Relaxed structures from a DFT study of Ni on Si's site in SiC (P63mc)

They can include metastable forms and reference structures, such as a clean host or a free molecule. Learned potentials proposed many of the starting structures, and made any amorphous part.

A periodic cell (C80NiSi79, net moment 2 μB), relaxed in HSE06:
160
Lattice="-6.1558 10.6622 0 7.6948 -2.6655 -10.0772 -12.3116 -5.3311 0" pbc="T T T"
Si 0 -5.327 -10.076
Si -3.073 0 -10.076
Si 0.002 -0.002 -10.076
Si -4.618 2.667 -10.069
Si -1.541 2.66 -10.076
C -6.155 -5.331 -8.194
C -3.077 -5.331 -8.193
C -7.696 -2.664 -8.194
C -4.616 -2.664 -8.194
C -1.538 -2.665 -8.189
C 1.54 -2.665 -8.186
C 4.617 -2.666 -8.19
C -9.235 0 -8.19
C -6.158 0.001 -8.192
C -3.076 0 -8.189
C 0.002 -0.001 -8.186
C 3.079 0.001 -8.19
C -10.773 2.664 -8.192
C -7.696 2.664 -8.191
C -4.623 2.663 -8.178
C -1.534 2.661 -8.18
C 1.54 2.665 -8.188
C -6.154 5.333 -8.189
C -3.079 5.336 -8.182
C -0.001 5.33 -8.188
Si -4.615 -6.221 -7.565
Si -6.157 -3.551 -7.57
Si -3.077 -3.554 -7.561
Si 0.001 -3.554 -7.557
Si -7.695 -0.888 -7.56
Si -4.617 -0.886 -7.565
Si -1.538 -0.889 -7.557
Si 1.54 -0.888 -7.557
Si 4.618 -0.888 -7.564
Si -9.234 1.777 -7.559
Si -6.159 1.776 -7.554
Si -3.078 1.777 -7.556
Si 0.002 1.775 -7.554
Si 3.078 1.778 -7.56
Si -7.692 4.441 -7.563
Si -4.616 4.443 -7.556
Si -1.54 4.441 -7.558
Si 1.538 4.442 -7.559
Si -3.077 7.11 -7.555
Si 0 7.107 -7.559
C -7.693 -6.217 -5.666
C -9.234 -3.552 -5.665
C -3.079 -3.555 -5.668
C -6.16 -3.547 -5.679
C -10.773 -0.888 -5.663
C -7.696 -0.887 -5.665
C -4.618 -0.883 -5.675
C -1.539 -0.89 -5.662
C 1.542 -0.887 -5.661
C -12.31 1.778 -5.664
C -9.234 1.778 -5.664
C -6.157 1.776 -5.661
C -3.078 1.776 -5.661
C 0.002 1.776 -5.66
C -10.769 4.442 -5.673
C -7.688 4.439 -5.674
C -4.615 4.444 -5.661
C -1.538 4.442 -5.662
C -6.155 7.109 -5.661
C -3.075 7.112 -5.659
Si -6.142 -5.318 -5.067
Si -4.622 -2.665 -5.056
Si -9.231 -5.327 -5.041
Si -7.697 -2.662 -5.043
Si -1.542 -2.668 -5.04
Si -9.234 0.002 -5.04
Si -6.156 0 -5.04
Si -3.08 -0.003 -5.042
Si 0 -0.001 -5.039
Si -13.845 2.67 -5.04
Si -10.772 2.667 -5.041
Si -7.694 2.666 -5.039
Si -4.617 2.665 -5.04
Si -1.539 2.664 -5.04
Si 1.538 2.666 -5.04
Si -9.23 5.328 -5.046
Si -6.156 5.33 -5.04
Si -3.076 5.333 -5.04
Si 0 5.331 -5.041
Si -4.616 7.998 -5.038
C -9.231 -5.327 -3.151
C -10.776 -2.664 -3.151
C -7.706 -2.655 -3.153
C -4.655 -2.616 -3.19
C -12.311 0 -3.151
C -9.236 0.002 -3.151
C -6.161 0.006 -3.151
C -3.084 -0.008 -3.152
C 0 -0.003 -3.15
C -13.842 2.679 -3.15
C -10.767 2.663 -3.151
C -4.614 2.665 -3.15
C -1.541 2.663 -3.151
C -12.354 5.328 -3.183
C -9.182 5.278 -3.183
C -6.15 5.329 -3.15
C -3.074 5.336 -3.15
C -7.688 2.656 -3.15
C -7.698 7.99 -3.15
C -4.614 7.999 -3.149
Si -10.776 -4.44 -2.518
Si -7.699 -4.415 -2.506
Si -12.315 -1.778 -2.52
Si -9.241 -1.771 -2.519
Si -6.17 -1.77 -2.517
Si -3.083 -1.794 -2.514
Si -13.845 0.892 -2.518
Si -10.772 0.887 -2.52
Si -7.695 0.888 -2.518
Si -4.62 0.887 -2.519
Si -1.541 0.884 -2.519
Si -9.225 3.546 -2.516
Si -15.387 3.559 -2.518
Si -12.285 3.554 -2.503
Si -6.155 3.551 -2.519
Si -3.077 3.555 -2.52
Ni -10.744 6.228 -2.514
Si -7.697 6.214 -2.515
Si -4.614 6.221 -2.519
Si -6.158 8.882 -2.519
C -10.775 -4.443 -0.625
C -12.313 -1.777 -0.627
C -9.235 -1.776 -0.625
C -6.159 -1.774 -0.624
C -13.85 0.89 -0.626
C -10.772 0.889 -0.625
C -7.694 0.887 -0.623
C -4.617 0.888 -0.624
C -1.541 0.887 -0.626
C -9.229 3.548 -0.623
C -15.39 3.555 -0.625
C -12.309 3.555 -0.619
C -6.155 3.553 -0.624
C -3.078 3.554 -0.626
C -13.853 6.223 -0.62
C -10.776 6.212 -0.553
C -7.694 6.216 -0.622
C -4.617 6.22 -0.626
C -9.238 8.881 -0.623
C -6.158 8.883 -0.625
Si -10.773 -2.665 -0.003
Si -12.311 0.001 -0.004
Si -9.233 0.001 -0.001
Si -6.156 0 0.001
Si -3.08 -0.003 -0.003
Si -0.002 -0.002 -0.003
Si -13.851 2.667 -0.002
Si -4.617 2.665 -0.002
Si -1.54 2.665 -0.005
Si -15.391 5.331 -0.001
Si -6.156 5.33 -0.001
Si -3.079 5.332 -0.005
Si -10.78 7.993 0.001
Si -7.698 7.992 -0.001
Si -4.618 7.996 -0.002

A periodic cell (C80NiSi79, charge -2, net moment 2 μB), relaxed in HSE06:
160
Lattice="-6.1558 10.6622 0 7.6948 -2.6655 -10.0772 -12.3116 -5.3311 0" pbc="T T T"
Si -4.597 2.677 -10.067
Si -1.559 2.677 -10.066
Si -3.078 5.308 -10.066
C -6.156 -5.33 -8.194
C -3.076 -5.331 -8.195
C -7.694 -2.667 -8.192
C -4.616 -2.663 -8.195
C -1.538 -2.665 -8.193
C 1.54 -2.664 -8.189
C 4.616 -2.666 -8.195
C -9.235 -0.001 -8.19
C -6.161 0 -8.196
C -3.075 0.004 -8.197
C 0.001 0 -8.189
C 3.075 0.001 -8.196
C -10.774 2.666 -8.192
C -7.698 2.661 -8.196
C -4.635 2.655 -8.164
C -1.521 2.657 -8.161
C 1.541 2.664 -8.188
C -6.152 5.331 -8.197
C -0.001 5.331 -8.19
C -3.077 5.351 -8.162
Si -4.616 -6.218 -7.553
Si -6.153 -3.553 -7.553
Si -3.077 -3.554 -7.554
Si 0 -3.557 -7.561
Si -7.693 -0.889 -7.559
Si -4.616 -0.881 -7.565
Si -1.541 -0.887 -7.56
Si 1.537 -0.889 -7.56
Si 4.614 -0.891 -7.564
Si -9.235 1.779 -7.559
Si -3.078 1.781 -7.556
Si 3.08 1.776 -7.559
Si -7.688 4.44 -7.565
Si -4.613 4.44 -7.557
Si -1.542 4.441 -7.555
Si 1.537 4.442 -7.56
Si -0.002 7.108 -7.559
Si -6.161 1.774 -7.549
Si 0.003 1.775 -7.547
Si -3.078 7.112 -7.548
C -7.704 -6.223 -5.688
C -9.232 -3.555 -5.664
C -6.155 -3.553 -5.67
C -3.077 -3.554 -5.671
C -10.772 -0.889 -5.663
C -7.695 -0.89 -5.665
C -4.617 -0.878 -5.688
C -1.54 -0.888 -5.665
C 1.536 -0.889 -5.665
C -12.312 1.779 -5.664
C -9.235 1.777 -5.665
C -6.162 1.773 -5.657
C -3.075 1.779 -5.659
C 0.007 1.774 -5.652
C -10.772 4.443 -5.67
C -7.686 4.437 -5.688
C -4.615 4.443 -5.66
C -1.535 4.445 -5.657
C -6.157 7.107 -5.665
C -3.079 7.113 -5.655
Si -6.157 -5.331 -5.017
Si -10.767 -2.667 -5.036
Si -7.684 -2.671 -5.035
Si -4.616 -2.662 -5.018
Si -1.548 -2.671 -5.036
Si -12.31 0.004 -5.038
Si -9.23 0.002 -5.039
Si -6.151 -0.003 -5.036
Si -3.084 -0.001 -5.039
Si -0.003 -0.004 -5.036
Si 3.082 -0.005 -5.04
Si -13.852 2.674 -5.036
Si -10.773 2.677 -5.035
Si -7.695 2.671 -5.036
Si -4.62 2.664 -5.041
Si -1.537 2.666 -5.038
Si -9.231 5.331 -5.018
Si -6.16 5.327 -5.039
Si -3.078 5.332 -5.039
Si -4.621 7.996 -5.037
C -9.254 -5.33 -3.152
C -7.693 -2.667 -3.151
C -4.615 -2.564 -3.203
C -9.234 0 -3.15
C -10.772 2.669 -3.151
C -4.616 2.665 -3.15
C -12.402 5.279 -3.202
C -9.145 5.283 -3.202
C -7.697 7.996 -3.151
C -10.771 -2.664 -3.148
C -12.307 0.003 -3.15
C -6.165 0.008 -3.149
C -3.069 0.016 -3.15
C -0.007 -0.001 -3.148
C -13.859 2.649 -3.149
C -7.691 2.654 -3.149
C -1.533 2.672 -3.149
C -6.137 5.333 -3.15
C -3.073 5.326 -3.149
C -4.621 7.996 -3.149
Si -7.677 -4.462 -2.535
Si -10.777 -4.446 -2.523
Si -12.307 -1.772 -2.521
Si -9.222 -1.78 -2.522
Si -6.128 -1.787 -2.534
Si -3.104 -1.785 -2.535
Si -13.851 0.887 -2.522
Si -10.768 0.901 -2.523
Si -7.69 0.891 -2.524
Si -4.619 0.884 -2.526
Si -1.542 0.892 -2.522
Si -15.39 3.555 -2.526
Si -12.318 3.581 -2.534
Si -9.227 3.584 -2.534
Si -6.16 3.556 -2.526
Si -3.079 3.552 -2.523
Ni -10.773 6.22 -2.477
Si -7.714 6.201 -2.534
Si -4.614 6.217 -2.523
Si -6.167 8.879 -2.522
C -10.774 -4.443 -0.626
C -12.31 -1.776 -0.627
C -9.231 -1.777 -0.627
C -6.15 -1.778 -0.627
C -13.85 0.888 -0.626
C -10.771 0.891 -0.627
C -7.693 0.89 -0.625
C -4.617 0.888 -0.627
C -1.54 0.89 -0.626
C -15.392 3.553 -0.63
C -12.313 3.558 -0.627
C -9.232 3.559 -0.627
C -6.156 3.555 -0.628
C -3.078 3.554 -0.627
C -13.849 6.216 -0.628
C -7.697 6.217 -0.625
C -4.616 6.219 -0.625
C -9.237 8.884 -0.627
C -6.158 8.884 -0.625
C -10.772 6.219 -0.449
Si -10.769 -2.665 -0.003
Si -7.683 -2.671 -0.013
Si -12.309 0.003 -0.003
Si -9.232 0.001 -0.005
Si -6.155 -0.009 -0.007
Si -3.081 -0.01 -0.008
Si -0.001 -0.001 -0.003
Si -13.845 2.672 -0.009
Si -10.771 2.679 -0.013
Si -7.702 2.671 -0.007
Si -4.621 2.664 -0.007
Si -1.538 2.665 -0.002
Si -15.382 5.332 -0.008
Si -6.164 5.334 -0.006
Si -3.077 5.332 -0.003
Si -7.705 7.991 -0.01
Si -4.618 7.997 -0.005
